Relaxed structures from a DFT study of interstitial H at the coherent twin boundary on (111) in GaP (F-43m); a rotation twin

They can include metastable forms, forms that only their symmetry keeps from distorting, and reference structures, such as a clean host or a free molecule. Many lattices were held, and may come from another functional. Learned potentials proposed many of the starting structures, and made any amorphous part.

A periodic cell with the fault and a point defect at one site (144 Ga, 1 H and 144 P atoms, charge +1), relaxed in r2SCAN:
289
Lattice="11.5961 -6.695 0 0 13.3901 0 0 0 37.8991" pbc="T T T"
P 5.799 -3.345 2.344
P 9.642 -3.33 2.323
P 3.871 0.002 2.333
P 7.733 0.005 2.344
P 9.664 3.35 2.344
P 1.933 3.358 2.333
P 5.821 3.365 2.324
P -0.001 6.7 2.344
P 3.868 6.701 2.345
P 7.73 6.701 2.344
P 11.592 6.696 2.333
P 1.933 10.022 2.324
Ga 7.729 -4.462 3.133
Ga 11.571 -4.444 3.066
Ga 5.805 -1.114 3.124
Ga 9.665 -1.107 3.133
Ga 7.735 2.233 3.134
Ga 11.593 2.235 3.134
Ga 3.892 2.251 3.067
Ga 1.934 5.59 3.124
Ga 5.798 5.588 3.134
Ga 9.659 5.58 3.124
Ga 3.87 8.93 3.134
Ga 1.934 12.249 3.067
P 7.733 -4.461 5.506
P 11.542 -4.427 5.456
P 5.813 -1.119 5.498
P 9.667 -1.112 5.507
P 7.728 2.234 5.507
P 3.919 2.268 5.456
P 1.933 5.601 5.498
P 5.795 5.583 5.507
P 9.649 5.576 5.497
P -0.001 8.935 5.507
P 3.866 8.935 5.507
P 1.933 12.218 5.457
Ga 1.932 1.122 5.706
Ga 3.898 -2.228 6.303
Ga 7.743 -2.234 6.307
Ga 5.815 1.094 6.303
Ga 9.664 1.121 6.301
Ga 0.015 4.497 6.302
Ga 3.851 4.497 6.303
Ga 7.72 4.462 6.307
Ga 11.565 4.466 6.302
Ga 1.933 7.829 6.307
Ga 5.798 7.816 6.301
Ga 9.646 7.789 6.302
H 1.954 1.122 7.602
P 9.659 -5.572 8.668
P 7.731 -2.229 8.671
P 11.591 -2.228 8.669
P 5.801 1.123 8.669
P 9.663 1.119 8.665
P 3.871 4.467 8.669
P 7.731 4.466 8.67
P 1.933 7.814 8.671
P 5.798 7.814 8.665
P 0.002 11.156 8.668
P 3.864 11.157 8.669
P 1.934 1.118 9.018
Ga 5.802 -3.35 9.472
Ga 9.66 -3.342 9.48
Ga 3.945 -0.042 9.544
Ga 7.738 0.002 9.472
Ga 11.594 0.009 9.472
Ga 9.66 3.345 9.471
Ga 1.933 3.441 9.541
Ga 5.803 3.353 9.481
Ga 3.868 6.705 9.472
Ga 7.724 6.697 9.472
Ga 11.518 6.653 9.537
Ga 1.933 10.041 9.481
P 5.799 -3.347 11.846
P 7.732 0.002 11.846
P 11.595 0.004 11.846
P 9.662 3.349 11.845
P 3.866 6.699 11.846
P 7.729 6.697 11.846
P 9.664 -3.346 11.852
P 3.882 -0.007 11.898
P 5.797 3.349 11.852
P 1.932 3.369 11.896
P 11.581 6.689 11.893
P 1.933 10.046 11.853
Ga 7.729 -2.229 12.644
Ga 9.662 1.118 12.644
Ga 7.732 4.466 12.644
Ga 1.932 7.812 12.644
Ga 5.798 7.813 12.644
Ga 11.583 -2.218 12.664
Ga 1.933 1.118 12.662
Ga 5.814 1.123 12.664
Ga 11.592 4.45 12.663
Ga 3.877 4.477 12.664
Ga 9.648 7.818 12.662
Ga 3.869 11.144 12.665
P 9.659 -5.577 15.017
P 7.73 -2.231 15.004
P 11.592 -2.227 15.017
P 1.933 1.116 15.016
P 5.804 1.119 15.018
P 9.664 1.117 15.004
P 3.87 4.468 15.017
P 7.732 4.464 15.004
P 1.933 7.811 15.004
P 5.798 7.811 15.004
P -0.001 11.154 15.017
P 3.867 11.153 15.018
Ga 7.727 -4.461 15.802
Ga 11.593 -4.461 15.802
Ga 5.8 -1.116 15.801
Ga 9.658 -1.112 15.803
Ga 3.868 2.234 15.803
Ga 7.736 2.235 15.803
Ga 1.933 5.582 15.801
Ga 5.803 5.583 15.802
Ga 9.662 5.579 15.801
Ga 0 8.922 15.802
Ga 3.865 8.921 15.803
Ga 1.933 12.271 15.802
P 7.729 -4.463 18.162
P 1.934 -1.117 18.162
P 5.799 -1.116 18.161
P 9.662 -1.115 18.162
P 0 2.232 18.162
P 3.866 2.231 18.162
P 7.734 2.232 18.162
P 1.934 5.579 18.161
P 5.801 5.58 18.162
P 9.664 5.579 18.161
P 0 8.924 18.162
P 3.866 8.924 18.162
Ga 9.662 -3.347 18.95
Ga 5.8 3.348 18.95
Ga 5.797 -3.348 18.951
Ga 0.001 -0.001 18.95
Ga 3.866 -0.001 18.95
Ga 7.731 0.001 18.952
Ga 1.933 3.348 18.95
Ga 9.665 3.347 18.952
Ga 0 6.693 18.952
Ga 3.867 6.693 18.952
Ga 7.732 6.696 18.952
Ga 1.933 10.041 18.95
P 5.798 -3.349 21.313
P 9.664 -3.349 21.312
P 0 -0.001 21.312
P 3.866 -0.001 21.312
P 7.731 -0.001 21.313
P 1.933 3.346 21.312
P 5.799 3.346 21.312
P 9.665 3.346 21.313
P 0 6.693 21.313
P 3.866 6.693 21.313
P 7.732 6.694 21.313
P 1.933 10.041 21.312
Ga 9.664 -5.58 22.1
Ga 7.731 -2.233 22.099
Ga 1.933 1.114 22.099
Ga 5.798 1.115 22.1
Ga 9.664 1.115 22.1
Ga 0 4.461 22.1
Ga 3.866 4.462 22.1
Ga 7.731 4.462 22.099
Ga 1.933 7.809 22.099
Ga 5.798 7.809 22.1
Ga 0.001 11.157 22.1
Ga 3.865 11.157 22.1
P 9.664 -5.58 24.463
P 3.866 -2.233 24.463
P 7.731 -2.233 24.463
P 1.934 1.114 24.462
P 5.799 1.115 24.463
P 9.664 1.114 24.463
P 0.001 4.462 24.463
P 3.866 4.462 24.463
P 7.732 4.462 24.463
P 1.933 7.809 24.463
P 5.799 7.81 24.463
P 0.001 11.157 24.463
Ga 7.732 -4.465 25.248
Ga 1.933 -1.117 25.248
Ga 5.799 -1.117 25.248
Ga 9.664 -1.117 25.248
Ga 0.001 2.23 25.248
Ga 3.866 2.23 25.248
Ga 7.731 2.23 25.248
Ga 1.933 5.578 25.248
Ga 5.799 5.578 25.248
Ga 9.664 5.578 25.248
Ga 0.001 8.926 25.248
Ga 3.866 8.925 25.248
P 7.733 -4.463 27.613
P 1.934 -1.116 27.613
P 5.8 -1.115 27.612
P 9.665 -1.116 27.612
P 0.001 2.232 27.612
P 3.867 2.232 27.612
P 7.732 2.232 27.612
P 1.934 5.579 27.612
P 5.8 5.579 27.612
P 9.665 5.579 27.612
P 0.002 8.927 27.612
P 3.867 8.927 27.612
Ga 5.799 -3.347 28.401
Ga 9.665 -3.347 28.402
Ga 0.002 0 28.401
Ga 3.867 0 28.402
Ga 7.732 0 28.401
Ga 1.934 3.347 28.402
Ga 5.799 3.348 28.401
Ga 9.665 3.348 28.401
Ga 0.001 6.695 28.401
Ga 3.867 6.695 28.401
Ga 7.732 6.695 28.402
Ga 1.934 10.042 28.402
P 5.801 -3.347 30.78
P 9.666 -3.347 30.781
P 0.003 0.001 30.78
P 3.867 0.001 30.78
P 7.733 0.001 30.78
P 1.935 3.348 30.781
P 5.801 3.349 30.781
P 9.666 3.348 30.78
P 0.003 6.696 30.78
P 3.868 6.696 30.78
P 7.733 6.696 30.78
P 1.935 10.043 30.781
Ga 7.733 -4.462 31.565
Ga 1.936 -1.115 31.565
Ga 5.8 -1.114 31.563
Ga 9.666 -1.115 31.565
Ga 0.003 2.233 31.565
Ga 3.868 2.233 31.565
Ga 7.734 2.233 31.565
Ga 1.936 5.58 31.563
Ga 5.801 5.581 31.565
Ga 9.667 5.581 31.563
Ga 0.003 8.927 31.565
Ga 3.868 8.927 31.565
P 7.732 -4.461 33.933
P 1.935 -1.114 33.933
P 5.799 -1.113 33.93
P 9.664 -1.113 33.933
P 0.001 2.234 33.933
P 3.868 2.234 33.933
P 7.734 2.235 33.933
P 1.935 5.58 33.93
P 5.801 5.582 33.933
P 9.667 5.582 33.93
P 0.002 8.928 33.933
P 3.868 8.928 33.933
Ga 9.664 -5.577 34.712
Ga 3.868 -2.23 34.712
Ga 7.73 -2.228 34.711
Ga 1.935 1.119 34.712
Ga 5.801 1.118 34.712
Ga 9.665 1.118 34.715
Ga 0.002 4.466 34.712
Ga 3.868 4.467 34.712
Ga 7.736 4.467 34.711
Ga 1.935 7.811 34.711
Ga 5.8 7.813 34.715
Ga 0.002 11.16 34.712
P 9.662 -5.575 37.083
P 3.867 -2.23 37.083
P 7.726 -2.224 37.081
P 1.934 1.119 37.084
P 5.802 1.12 37.083
P 9.664 1.12 37.087
P -0.001 4.469 37.083
P 3.868 4.469 37.083
P 7.738 4.471 37.081
P 1.934 7.807 37.081
P 5.799 7.814 37.087
P 0 11.159 37.083
Ga 5.799 -3.345 37.869
Ga 9.658 -3.34 37.852
Ga -0.001 0.002 37.857
Ga 3.869 0.002 37.857
Ga 7.733 0.004 37.869
Ga 9.665 3.35 37.87
Ga 1.934 3.354 37.857
Ga 5.806 3.355 37.852
Ga 0 6.699 37.869
Ga 3.868 6.699 37.87
Ga 7.731 6.7 37.87
Ga 1.934 10.038 37.852

A periodic cell with the fault and a point defect at one site (144 Ga, 1 H and 144 P atoms, charge +1), relaxed in r2SCAN:
289
Lattice="11.5961 -6.695 0 0 13.3901 0 0 0 37.8991" pbc="T T T"
P 9.669 -3.35 2.348
P 0.007 -0.002 2.348
P 3.873 -0.002 2.344
P 7.737 -0.001 2.349
P 1.939 3.344 2.347
P 5.809 3.348 2.344
P 9.671 3.346 2.347
P 0.006 6.688 2.344
P 3.871 6.692 2.349
P 7.737 6.693 2.348
P 1.94 10.039 2.345
P 5.806 -3.35 2.351
Ga 7.739 -4.467 3.133
Ga 1.941 -1.119 3.124
Ga 5.805 -1.118 3.129
Ga 9.669 -1.118 3.13
Ga 0.006 2.23 3.129
Ga 3.877 2.232 3.12
Ga 7.739 2.231 3.13
Ga 1.938 5.575 3.13
Ga 5.805 5.578 3.13
Ga 9.669 5.578 3.129
Ga 0.007 8.92 3.121
Ga 3.872 8.924 3.129
P 7.741 -4.468 5.509
P 1.943 -1.12 5.495
P 5.805 -1.118 5.502
P 9.67 -1.12 5.504
P 0.009 2.229 5.504
P 3.884 2.233 5.489
P 7.742 2.232 5.503
P 1.939 5.572 5.504
P 5.806 5.577 5.504
P 9.672 5.575 5.504
P 0.009 8.912 5.49
P 3.872 8.924 5.502
Ga 9.676 -5.585 6.287
Ga 3.873 -2.235 6.283
Ga 7.737 -2.234 6.283
Ga 1.955 1.117 6.258
Ga 5.81 1.114 6.281
Ga 9.672 1.112 6.283
Ga 0.005 4.46 6.288
Ga 3.874 4.46 6.284
Ga 7.738 4.463 6.287
Ga 1.941 7.804 6.281
Ga 5.804 7.809 6.283
Ga 0.011 11.14 6.259
P 1.972 1.124 8.626
P 0.014 11.123 8.626
P 9.685 -5.591 8.676
P 3.871 -2.234 8.656
P 7.732 -2.234 8.657
P 5.814 1.116 8.653
P 9.674 1.114 8.656
P 0.003 4.46 8.665
P 3.873 4.457 8.657
P 7.736 4.464 8.664
P 1.941 7.799 8.653
P 5.801 7.813 8.657
Ga 0.054 -0.03 9.338
Ga 9.661 -3.352 9.433
Ga 3.889 -0.002 9.442
Ga 7.742 0 9.445
Ga 1.939 3.346 9.445
Ga 9.668 3.345 9.445
Ga 3.872 6.687 9.446
Ga 7.734 6.7 9.431
Ga 1.947 10.026 9.442
Ga 5.8 -3.347 9.45
Ga 5.804 3.344 9.452
Ga 0.007 6.693 9.453
P 0.292 -0.166 11.718
P 5.794 -3.344 11.835
P 9.642 -3.276 11.83
P 3.912 -0.005 11.828
P 7.735 0.027 11.829
P 11.592 -0.004 11.836
P 9.66 3.348 11.83
P 1.932 3.35 11.83
P 5.799 3.354 11.835
P 3.844 6.68 11.829
P 7.658 6.675 11.828
P 1.959 10.008 11.829
H 10.721 -6.168 12.12
Ga 3.867 -2.232 12.639
Ga 7.688 -2.176 12.645
Ga 5.817 1.131 12.64
Ga 9.668 1.116 12.639
Ga 3.868 4.461 12.639
Ga 1.929 7.79 12.64
Ga 5.73 7.821 12.644
Ga 2.038 1.148 12.655
Ga 7.73 4.443 12.659
Ga 0.016 4.473 12.658
Ga 0.022 11.055 12.657
Ga 9.179 8.088 12.833
P 3.859 -2.227 15
P 7.717 -2.218 15.007
P 11.59 -2.213 15.009
P 1.928 1.119 15.005
P 5.79 1.123 15.002
P 9.656 1.124 15.001
P 3.856 4.468 15
P 7.712 4.461 15.01
P 11.592 4.468 15.006
P 1.923 7.816 15.002
P 5.78 7.817 15.007
P 9.636 -5.563 15.075
Ga 7.679 -4.433 15.846
Ga 1.932 -1.114 15.8
Ga 5.783 -1.104 15.803
Ga 9.651 -1.103 15.802
Ga 3.862 2.241 15.804
Ga 7.721 2.227 15.805
Ga 11.587 2.231 15.804
Ga 0.011 2.262 15.798
Ga 1.933 5.59 15.804
Ga 5.781 5.585 15.802
Ga 9.642 5.555 15.799
Ga 3.848 8.935 15.803
P 7.713 -4.452 18.19
P 11.589 -4.459 18.157
P 1.926 -1.111 18.158
P 5.788 -1.108 18.162
P 9.655 -1.109 18.16
P 3.858 2.237 18.161
P 7.723 2.236 18.162
P 11.588 2.237 18.161
P 1.926 5.585 18.162
P 5.788 5.584 18.161
P 9.656 5.584 18.157
P 3.854 8.933 18.162
Ga 11.591 -6.691 18.951
Ga 5.777 -3.334 18.967
Ga 9.659 -3.337 18.955
Ga 3.857 0.007 18.956
Ga 7.722 0.005 18.956
Ga 11.589 0.005 18.955
Ga 1.926 3.354 18.954
Ga 5.79 3.352 18.955
Ga 9.655 3.35 18.954
Ga 3.857 6.701 18.957
Ga 7.72 6.695 18.956
Ga 1.923 10.048 18.956
P 11.591 -6.691 21.31
P 5.79 -3.341 21.323
P 9.66 -3.343 21.314
P 3.86 0.005 21.315
P 7.726 0.004 21.315
P 11.592 0.004 21.314
P 1.927 3.352 21.313
P 5.793 3.352 21.314
P 9.658 3.352 21.314
P 3.861 6.699 21.315
P 7.726 6.698 21.315
P 1.927 10.047 21.315
Ga 9.659 -5.575 22.104
Ga 3.858 -2.225 22.11
Ga 7.727 -2.227 22.107
Ga 11.593 -2.227 22.106
Ga 1.928 1.12 22.105
Ga 5.793 1.12 22.106
Ga 9.659 1.12 22.105
Ga 3.861 4.467 22.105
Ga 7.726 4.467 22.107
Ga 11.591 4.468 22.105
Ga 1.928 7.815 22.106
Ga 5.793 7.814 22.106
P 9.661 -5.575 24.465
P 3.862 -2.227 24.47
P 7.729 -2.228 24.467
P 11.594 -2.228 24.467
P 1.93 1.12 24.466
P 5.796 1.12 24.466
P 9.662 1.12 24.466
P 3.863 4.467 24.466
P 7.729 4.467 24.467
P 11.594 4.468 24.466
P 1.931 7.815 24.466
P 5.796 7.814 24.467
Ga 7.73 -4.46 25.256
Ga 11.594 -4.459 25.256
Ga 1.93 -1.111 25.257
Ga 5.796 -1.111 25.256
Ga 9.662 -1.112 25.256
Ga 3.863 2.235 25.255
Ga 7.729 2.235 25.256
Ga 11.594 2.236 25.255
Ga 1.931 5.583 25.256
Ga 5.796 5.583 25.256
Ga 9.661 5.583 25.255
Ga 3.863 8.93 25.256
P 7.731 -4.461 27.617
P 1.932 -1.113 27.618
P 5.798 -1.113 27.617
P 9.663 -1.113 27.617
P 0 2.235 27.617
P 3.865 2.234 27.617
P 7.731 2.234 27.617
P 1.933 5.582 27.617
P 5.798 5.582 27.617
P 9.663 5.582 27.617
P 0 8.93 27.617
P 3.865 8.929 27.617
Ga 5.798 -3.345 28.41
Ga 9.663 -3.345 28.41
Ga -0.001 0.003 28.411
Ga 3.865 0.003 28.41
Ga 7.731 0.003 28.41
Ga 1.933 3.35 28.41
Ga 5.798 3.35 28.411
Ga 9.664 3.35 28.41
Ga 0 6.698 28.411
Ga 3.865 6.698 28.411
Ga 7.731 6.698 28.41
Ga 1.933 10.045 28.41
P 5.8 -3.346 30.787
P 9.665 -3.346 30.787
P 0.002 0.001 30.787
P 3.867 0.002 30.787
P 7.733 0.002 30.787
P 1.934 3.349 30.786
P 5.8 3.349 30.787
P 9.665 3.349 30.786
P 0.002 6.696 30.787
P 3.867 6.696 30.787
P 7.732 6.697 30.787
P 1.934 10.044 30.787
Ga 7.733 -4.462 31.575
Ga 1.935 -1.114 31.575
Ga 5.8 -1.114 31.575
Ga 9.665 -1.114 31.575
Ga 0.002 2.233 31.574
Ga 3.867 2.233 31.575
Ga 7.733 2.233 31.574
Ga 1.935 5.58 31.574
Ga 5.8 5.581 31.575
Ga 9.666 5.581 31.574
Ga 0.002 8.928 31.575
Ga 3.867 8.928 31.575
P 7.734 -4.463 33.94
P 1.936 -1.116 33.94
P 5.802 -1.116 33.94
P 9.667 -1.116 33.94
P 0.003 2.231 33.939
P 3.869 2.232 33.94
P 7.734 2.232 33.939
P 1.936 5.579 33.94
P 5.801 5.579 33.94
P 9.667 5.58 33.939
P 0.003 8.927 33.94
P 3.869 8.927 33.94
Ga 9.667 -5.579 34.724
Ga 3.869 -2.232 34.724
Ga 7.735 -2.231 34.725
Ga 1.937 1.116 34.724
Ga 5.802 1.116 34.724
Ga 9.667 1.116 34.724
Ga 0.003 4.462 34.723
Ga 3.869 4.464 34.724
Ga 7.735 4.464 34.723
Ga 1.937 7.81 34.724
Ga 5.802 7.811 34.725
Ga 0.004 11.158 34.724
P 9.669 -5.58 37.093
P 3.872 -2.234 37.093
P 7.736 -2.232 37.094
P 1.939 1.114 37.093
P 5.805 1.115 37.092
P 9.669 1.115 37.093
P 0.005 4.46 37.091
P 3.871 4.462 37.093
P 7.738 4.463 37.091
P 1.938 7.809 37.092
P 5.803 7.809 37.094
P 0.006 11.157 37.093
Ga 5.805 -3.349 37.878
Ga 9.669 -3.349 37.876
Ga 0.006 -0.001 37.876
Ga 3.872 -0.002 37.874
Ga 7.737 -0.001 37.877
Ga 1.938 3.346 37.875
Ga 5.806 3.347 37.873
Ga 9.67 3.347 37.875
Ga 0.006 6.691 37.873
Ga 3.871 6.693 37.877
Ga 7.736 6.694 37.876
Ga 1.94 10.041 37.874

A periodic cell with the fault and a point defect at one site (144 Ga, 1 H and 144 P atoms, charge +1), relaxed in r2SCAN:
289
Lattice="11.5961 -6.695 0 0 13.3901 0 0 0 37.8991" pbc="T T T"
P 5.801 -3.341 2.349
P 9.667 -3.341 2.349
P 0.003 0.006 2.349
P 3.868 0.006 2.349
P 7.733 0.007 2.348
P 1.936 3.354 2.349
P 5.801 3.354 2.349
P 9.666 3.354 2.349
P 0.003 6.701 2.349
P 3.869 6.701 2.349
P 7.735 6.702 2.348
P 1.936 10.049 2.35
Ga 7.734 -4.456 3.132
Ga 1.936 -1.109 3.132
Ga 5.801 -1.109 3.132
Ga 9.665 -1.108 3.13
Ga 0.003 2.238 3.132
Ga 3.868 2.238 3.132
Ga 7.734 2.239 3.132
Ga 1.936 5.586 3.131
Ga 5.803 5.587 3.13
Ga 9.666 5.586 3.132
Ga 0.003 8.933 3.132
Ga 3.868 8.933 3.132
P 7.734 -4.453 5.503
P 1.935 -1.106 5.503
P 5.8 -1.106 5.503
P 9.663 -1.104 5.5
P 0.002 2.242 5.503
P 3.868 2.242 5.503
P 7.732 2.242 5.503
P 1.935 5.589 5.501
P 5.803 5.591 5.5
P 9.666 5.589 5.503
P 0.002 8.936 5.503
P 3.868 8.936 5.503
Ga 9.666 -5.569 6.284
Ga 3.867 -2.222 6.283
Ga 7.733 -2.221 6.285
Ga 11.594 -2.219 6.278
Ga 1.935 1.126 6.285
Ga 5.8 1.126 6.284
Ga 9.664 1.127 6.285
Ga 3.871 4.476 6.278
Ga 7.733 4.474 6.285
Ga 1.935 7.82 6.282
Ga 5.801 7.822 6.285
Ga 0.002 11.168 6.283
P 11.589 -2.213 8.647
P 3.874 4.482 8.647
P 9.663 -5.566 8.657
P 3.866 -2.219 8.655
P 7.731 -2.218 8.657
P 1.933 1.133 8.659
P 5.799 1.129 8.656
P 9.662 1.131 8.657
P 7.731 4.477 8.657
P 1.933 7.822 8.653
P 5.801 7.826 8.656
P 0 11.171 8.656
Ga 5.799 -3.333 9.444
Ga 9.663 -3.335 9.444
Ga -0.001 0.012 9.438
Ga 3.868 0.012 9.438
Ga 7.731 0.013 9.445
Ga 11.595 0.016 9.441
Ga 1.933 3.379 9.414
Ga 5.799 3.36 9.443
Ga 9.663 3.362 9.445
Ga 3.868 6.712 9.441
Ga 7.732 6.708 9.445
Ga 1.933 10.053 9.434
P 11.591 -6.683 11.831
P 5.797 -3.331 11.832
P 9.659 -3.335 11.831
P 3.869 0.012 11.831
P 7.73 0.013 11.83
P 11.591 0.018 11.827
P 1.932 3.406 11.794
P 5.801 3.361 11.83
P 9.663 3.364 11.833
P 3.869 6.713 11.826
P 7.73 6.708 11.83
P 1.931 10.04 11.823
Ga 1.932 1.17 12.506
Ga 9.657 -5.563 12.618
Ga 7.728 -2.216 12.622
Ga 11.584 -2.21 12.613
Ga 5.802 1.132 12.618
Ga 9.66 1.13 12.616
Ga 3.876 4.486 12.612
Ga 7.731 4.479 12.622
Ga 1.932 7.81 12.62
Ga 5.799 7.826 12.616
Ga 0.012 11.162 12.597
Ga 3.85 11.162 12.598
P 1.934 1.456 14.867
P 9.659 -5.577 14.989
P 7.724 -2.228 14.991
P 11.579 -2.186 14.985
P 5.8 1.118 14.989
P 9.639 1.111 14.985
P 11.543 4.415 14.981
P 3.883 4.514 14.984
P 7.735 4.466 14.991
P 1.931 7.81 14.991
P 5.822 7.807 14.985
P 3.914 11.11 14.982
H 1.959 0.108 15.306
Ga 7.731 -4.454 15.794
Ga 11.518 -4.387 15.808
Ga 5.812 -1.103 15.811
Ga 9.641 -1.103 15.794
Ga 7.729 2.24 15.794
Ga 11.57 2.174 15.797
Ga 3.943 2.315 15.805
Ga 1.932 5.587 15.795
Ga 5.819 5.594 15.794
Ga 9.645 5.591 15.812
Ga 3.889 8.868 15.797
Ga 1.929 11.729 15.986
P 5.809 -1.128 18.164
P 9.662 -1.124 18.156
P 0 2.228 18.16
P 3.863 2.228 18.157
P 7.728 2.224 18.156
P 11.59 2.216 18.162
P 1.932 5.574 18.156
P 5.798 5.571 18.157
P 9.65 5.567 18.164
P 3.868 8.911 18.162
P 7.731 8.919 18.156
P 1.931 12.245 18.232
Ga 9.657 -3.353 18.959
Ga 3.896 -0.003 18.953
Ga 7.739 -0.004 18.959
Ga 11.593 -0.016 18.959
Ga 1.932 3.348 18.955
Ga 5.802 3.342 18.958
Ga 9.658 3.333 18.958
Ga 3.867 6.679 18.959
Ga 7.72 6.691 18.959
Ga 11.563 6.692 18.955
Ga 1.931 9.984 19.001
Ga 5.801 10.028 18.958
P 9.663 -3.354 21.317
P 3.864 -0.006 21.312
P 7.731 -0.006 21.317
P 11.594 -0.009 21.318
P 1.932 3.342 21.313
P 5.798 3.34 21.316
P 9.662 3.34 21.316
P 3.866 6.686 21.318
P 7.729 6.689 21.317
P 1.932 10.024 21.345
P 5.799 10.035 21.316
P 0 13.384 21.313
Ga 7.731 -2.238 22.11
Ga 1.932 1.112 22.106
Ga 5.799 1.109 22.109
Ga 9.663 1.108 22.112
Ga -0.001 4.455 22.11
Ga 3.865 4.455 22.11
Ga 7.729 4.457 22.11
Ga 11.59 4.457 22.111
Ga 1.932 7.789 22.122
Ga 5.797 7.803 22.111
Ga 9.661 7.805 22.11
Ga 3.87 11.152 22.111
P 7.731 -2.239 24.469
P 1.933 1.109 24.466
P 5.798 1.108 24.468
P 9.664 1.109 24.47
P 0.001 4.455 24.47
P 3.866 4.455 24.47
P 7.731 4.456 24.469
P 1.933 7.8 24.478
P 5.798 7.804 24.47
P 9.664 7.803 24.469
P -0.001 11.152 24.47
P 3.867 11.152 24.47
Ga 5.799 -1.122 25.261
Ga 9.664 -1.123 25.261
Ga 0.001 2.224 25.26
Ga 3.865 2.224 25.26
Ga 7.731 2.225 25.26
Ga 1.934 5.568 25.265
Ga 5.798 5.572 25.26
Ga 9.662 5.572 25.261
Ga 0 8.92 25.261
Ga 3.866 8.92 25.261
Ga 7.731 8.92 25.26
Ga 1.933 12.268 25.259
P 5.799 -1.122 27.62
P 9.665 -1.123 27.62
P 0.001 2.225 27.62
P 3.866 2.224 27.62
P 7.731 2.225 27.62
P 1.934 5.571 27.623
P 5.799 5.573 27.62
P 9.664 5.572 27.621
P 0.001 8.921 27.621
P 3.866 8.92 27.621
P 7.732 8.92 27.62
P 1.934 12.268 27.619
Ga 9.665 -3.355 28.415
Ga 3.866 -0.007 28.415
Ga 7.732 -0.007 28.415
Ga 1.934 3.339 28.417
Ga 5.799 3.341 28.415
Ga 9.664 3.341 28.415
Ga 0.001 6.689 28.416
Ga 3.866 6.688 28.415
Ga 7.731 6.688 28.415
Ga 1.934 10.036 28.415
Ga 5.799 10.036 28.415
Ga 0.001 13.384 28.415
P 9.666 -3.351 30.789
P 3.867 -0.004 30.789
P 7.733 -0.004 30.789
P 1.935 3.343 30.79
P 5.8 3.344 30.789
P 9.665 3.344 30.789
P 0.002 6.692 30.79
P 3.867 6.692 30.79
P 7.732 6.691 30.789
P 1.935 10.039 30.789
P 5.8 10.039 30.789
P 0.002 13.386 30.789
Ga 5.8 -1.119 31.579
Ga 9.666 -1.119 31.579
Ga 0.002 2.228 31.579
Ga 3.868 2.228 31.58
Ga 7.733 2.228 31.579
Ga 1.935 5.576 31.579
Ga 5.8 5.576 31.579
Ga 9.665 5.576 31.579
Ga 0.002 8.924 31.579
Ga 3.868 8.924 31.579
Ga 7.733 8.923 31.579
Ga 1.935 12.271 31.579
P 7.734 -4.464 33.942
P 1.935 -1.117 33.942
P 5.801 -1.117 33.942
P 9.666 -1.117 33.943
P 0.003 2.231 33.943
P 3.868 2.231 33.943
P 7.733 2.231 33.942
P 1.935 5.579 33.942
P 5.801 5.578 33.943
P 9.666 5.578 33.942
P 0.003 8.926 33.942
P 3.868 8.926 33.942
Ga 9.666 -5.579 34.728
Ga 3.868 -2.232 34.728
Ga 7.734 -2.232 34.728
Ga 1.936 1.116 34.728
Ga 5.801 1.115 34.728
Ga 9.666 1.116 34.728
Ga 0.003 4.463 34.728
Ga 3.868 4.463 34.728
Ga 7.734 4.463 34.728
Ga 1.936 7.811 34.728
Ga 5.801 7.81 34.728
Ga 0.003 11.158 34.728
P 9.667 -5.577 37.095
P 3.869 -2.229 37.095
P 7.734 -2.229 37.095
P 1.936 1.118 37.095
P 5.801 1.118 37.095
P 9.667 1.118 37.095
P 0.003 4.466 37.095
P 3.869 4.466 37.095
P 7.734 4.466 37.095
P 1.936 7.814 37.095
P 5.802 7.813 37.095
P 0.003 11.161 37.095
Ga 5.802 -3.345 37.88
Ga 9.667 -3.345 37.88
Ga 0.004 0.003 37.88
Ga 3.869 0.003 37.88
Ga 7.734 0.003 37.879
Ga 1.936 3.35 37.879
Ga 5.802 3.35 37.88
Ga 9.667 3.351 37.88
Ga 0.003 6.698 37.88
Ga 3.869 6.698 37.879
Ga 7.735 6.698 37.879
Ga 1.936 10.046 37.88
